Relaxed surfaces of Cs6ZnTl6Ge6 (R-3)

Miller indices refer to the conventional cell with roughly a = 16.4 Å, c = 9.8 Å. A slab's termination, or an adsorbate's site, needn't be the most stable one. Unless it was free, the lattice is the bulk crystal's, which may come from another functional.

A (10-11) slab (12 Cs, 12 Ge, 12 Tl and 2 Zn atoms), relaxed in r2SCAN with the first 14 atoms held:
38
Lattice="9.9158 0 0 -3.276 9.3591 0 0 0 30.2131" pbc="T T F"
Tl 2.012 1.857 11.939
Cs 8.142 2.38 12.519
Ge 3.716 6.455 12.849
Tl 1.089 4.871 13.313
Cs 6.996 7.809 13.657
Cs 1.493 9.149 13.714
Tl 4.238 3.615 13.882
Tl 8.866 0.879 16.331
Cs -1.581 4.704 16.499
Cs 2.832 6.044 16.556
Tl -1.177 8.982 16.9
Ge 6.112 7.398 17.364
Cs 4.962 2.114 17.694
Tl 1.176 2.636 18.274
Tl 2.292 5.575 8.11
Cs -0.622 1.89 8.287
Cs 5.023 0.083 8.459
Tl 5.409 4.3 8.65
Ge 2.797 2.759 9.204
Cs -1.611 6.729 9.56
Tl 4.534 7.349 10.095
Ge 0.803 4.223 10.368
Ge 4.855 2.537 11.031
Zn 3.293 4.635 10.975
Ge 1.692 6.698 11.031
Ge 5.749 5.014 11.717
Ge 4.079 8.838 18.496
Ge 8.249 1.956 19.183
Ge -1.78 7.155 19.182
Zn 6.535 9.218 19.238
Ge 2.385 0.27 19.845
Tl 5.294 6.504 20.118
Cs 1.523 7.124 20.653
Ge 0.391 1.735 21.009
Tl 7.695 0.193 21.563
Cs 8.081 4.411 21.755
Cs 3.81 2.603 21.926
Tl -2.38 8.278 22.103

A (01-12) slab (18 Cs, 18 Ge, 18 Tl and 3 Zn atoms), relaxed in r2SCAN with the first 27 atoms held:
57
Lattice="9.9158 0 0 0 16.1745 0 0 0 31.7292" pbc="T T F"
Tl 5.59 15.609 12.9
Tl 1.089 9.452 12.994
Tl 2.012 6.157 13.324
Cs 1.686 1.187 13.457
Cs 8.142 6.9 13.562
Tl 7.816 1.931 13.695
Tl 8.739 14.81 14.025
Tl 4.238 8.653 14.118
Ge 4.963 1.796 14.813
Cs 2.832 12.098 15.206
Ge 6.112 13.674 15.223
Ge 4.063 15.47 15.461
Cs 8.335 10.911 15.831
Zn 6.552 0 15.865
Cs 4.769 5.264 15.898
Ge 9.041 0.704 16.269
Ge 6.992 2.5 16.506
Cs 0.356 4.076 16.523
Ge 8.141 14.379 16.917
Tl 8.866 7.521 17.611
Tl 4.365 1.365 17.704
Tl 5.288 14.244 18.034
Cs 4.962 9.275 18.168
Cs 1.502 14.987 18.272
Tl 1.176 10.018 18.406
Tl 2.099 6.723 18.735
Tl 7.514 0.566 18.829
Tl 2.274 7.463 8.097
Cs 8.335 8.953 8.564
Tl 4.515 9.977 8.905
Tl 5.373 6.564 9.254
Cs 9.274 4.433 9.984
Ge 1.669 9.866 10.091
Ge 2.774 5.538 10.529
Ge 0.794 7.417 10.783
Cs 2.01 13.295 10.948
Zn 3.313 8.041 10.994
Cs 5.068 2.922 11.157
Ge 5.75 8.701 11.534
Ge 3.739 10.5 11.803
Cs 6.972 12.023 11.851
Ge 4.84 6.255 12.225
Ge 8.264 9.919 19.505
Cs 6.132 4.152 19.878
Ge 9.365 5.675 19.926
Ge 7.354 7.474 20.195
Cs 8.036 13.253 20.572
Zn 9.791 8.134 20.735
Cs 1.178 2.879 20.782
Ge 2.394 8.758 20.947
Ge 0.414 10.636 21.201
Ge 1.519 6.309 21.638
Cs 3.83 11.741 21.745
Tl 7.731 9.61 22.475
Tl 8.589 6.198 22.824
Cs 4.769 7.221 23.165
Tl 0.914 8.712 23.632

A (0001) slab (24 Cs, 24 Ge, 24 Tl and 4 Zn atoms), relaxed in r2SCAN with the first 38 atoms held:
76
Lattice="16.1745 0 0 8.0873 14.0075 0 0 0 31.3197" pbc="T T F"
Tl 15.609 1.902 13.126
Tl 22.897 12.566 13.126
Tl 10.018 13.546 13.126
Cs 13.351 6.337 13.362
Cs 20.185 8.394 13.362
Cs 14.987 13.284 13.362
Ge 6.291 2.819 13.536
Ge 10.587 4.039 13.536
Ge 7.383 7.149 13.536
Zn 8.087 4.669 13.993
Ge 8.792 2.189 14.449
Ge 5.587 5.299 14.449
Ge 9.883 6.519 14.449
Cs 12.164 0.945 14.624
Cs 2.824 3.001 14.624
Cs 9.275 10.062 14.624
Tl 16.74 7.436 14.859
Tl 14.244 9.8 14.859
Tl 17.539 10.78 14.859
Tl 6.723 3.228 16.461
Tl 10.018 4.208 16.461
Tl 7.521 6.572 16.461
Cs 14.987 3.946 16.696
Cs 21.438 11.006 16.696
Cs 12.098 13.063 16.696
Ge 14.379 7.488 16.871
Ge 18.675 8.708 16.871
Ge 15.47 11.819 16.871
Zn 16.175 9.338 17.327
Ge 16.879 6.858 17.784
Ge 13.674 9.969 17.784
Ge 17.97 11.188 17.784
Cs 9.275 0.723 17.958
Cs 4.076 5.614 17.958
Cs 10.911 7.67 17.958
Tl 14.244 0.461 18.193
Tl 1.365 1.441 18.193
Tl 8.653 12.105 18.193
Tl 14.208 0.455 8.106
Tl 1.378 1.475 8.106
Tl 8.676 12.077 8.106
Cs 5.053 1.904 9.801
Cs 11.999 3.423 9.801
Cs 7.21 8.68 9.801
Ge 15.467 2.482 10.219
Ge 22.466 12.154 10.219
Ge 10.591 13.379 10.219
Zn 0 0 10.364
Cs 17.641 5.166 11.009
Cs 11.828 10.154 11.009
Cs 19.055 12.695 11.009
Ge 13.728 0.647 11.151
Ge 1.784 1.795 11.151
Ge 8.75 11.566 11.151
Tl 8.608 2.739 11.524
Tl 6.156 5.184 11.524
Tl 9.498 6.085 11.524
Tl 14.763 7.923 19.796
Tl 18.106 8.824 19.796
Tl 15.654 11.268 19.796
Ge 15.512 2.442 20.169
Ge 22.478 12.213 20.169
Ge 10.533 13.36 20.169
Cs 5.207 1.313 20.311
Cs 12.434 3.853 20.311
Cs 6.621 8.842 20.311
Zn 0 0 20.956
Ge 13.671 0.628 21.1
Ge 1.796 1.854 21.1
Ge 8.795 11.526 21.1
Cs 17.052 5.328 21.519
Cs 12.263 10.584 21.519
Cs 19.209 12.103 21.519
Tl 15.586 1.931 23.214
Tl 22.884 12.532 23.214
Tl 10.054 13.552 23.214

A (4-1-32) slab (24 Cs, 24 Ge, 24 Tl and 4 Zn atoms), relaxed in r2SCAN with the first 50 atoms held:
76
Lattice="9.9158 0 0 -3.188 24.8319 0 0 0 33.6156" pbc="T T F"
Cs 8.326 4.294 12.873
Tl 4.326 15.803 12.914
Ge 1.677 24.558 12.883
Ge 0.787 1.541 13.003
Tl 1.177 17.177 13.04
Ge 3.804 18.825 12.959
Cs 4.857 12.245 14.326
Tl 5.463 2.201 14.439
Ge 2.836 0.552 14.521
Ge 5.853 17.836 14.476
Tl 2.314 3.574 14.566
Cs -1.686 15.084 14.606
Ge 1.775 19.652 14.596
Cs 0.444 10.998 14.82
Tl 4.628 20.587 15.222
Tl 2.1 14.78 15.326
Zn 3.364 17.684 15.274
Cs 6.284 24.37 15.727
Cs -1.502 20.284 15.941
Tl 7.602 6.961 15.982
Ge 7.08 9.983 16.027
Ge 4.953 15.716 15.951
Tl 4.452 8.335 16.108
Ge 0.875 17.532 16.071
Cs 1.871 23.122 16.221
Cs 8.133 3.403 17.395
Ge -0.787 8.994 17.544
Tl 5.551 18.191 17.508
Ge 2.924 16.542 17.589
Tl 2.402 19.564 17.634
Cs 1.59 6.242 17.675
Ge 5.051 10.81 17.665
Cs 3.72 2.156 17.888
Zn 6.64 8.842 18.342
Tl 7.904 11.745 18.29
Tl 5.376 5.938 18.394
Cs -0.356 15.528 18.795
Ge 8.229 6.874 19.019
Cs 1.774 11.442 19.009
Tl -2.226 22.951 19.05
Ge 0.44 1.141 19.095
Ge 4.151 8.69 19.139
Tl 4.54 24.325 19.176
Cs 5.147 14.28 19.289
Ge 2.489 0.152 20.612
Tl -1.089 9.349 20.576
Ge 8.327 1.968 20.733
Ge 6.2 7.7 20.657
Tl 5.678 10.722 20.702
Cs 1.678 22.232 20.743
Cs 7.1 2.135 8.332
Cs 2.689 6.077 9.423
Tl 1.127 1.126 9.846
Tl 1.041 24.596 9.804
Ge 3.752 2.782 9.857
Cs 1.59 21.083 11.367
Ge 5.755 1.818 11.451
Ge 1.667 3.584 11.495
Cs 4.971 23.94 11.725
Cs 7.231 19.368 11.778
Zn 3.259 1.644 12.166
Tl 4.534 4.573 12.255
Tl -1.164 23.599 12.258
Zn 0.016 0.049 21.449
Tl 1.252 2.926 21.358
Tl 5.47 21.953 21.361
Cs 2.772 7.157 21.838
Cs 5.033 2.585 21.891
Ge -1.579 22.941 22.12
Cs 8.413 5.442 22.249
Ge 4.249 24.707 22.165
Tl 2.149 0.567 23.77
Tl 8.963 1.929 23.812
Ge 6.252 23.743 23.758
Cs -2.601 20.448 24.193
Cs 2.904 24.39 25.284
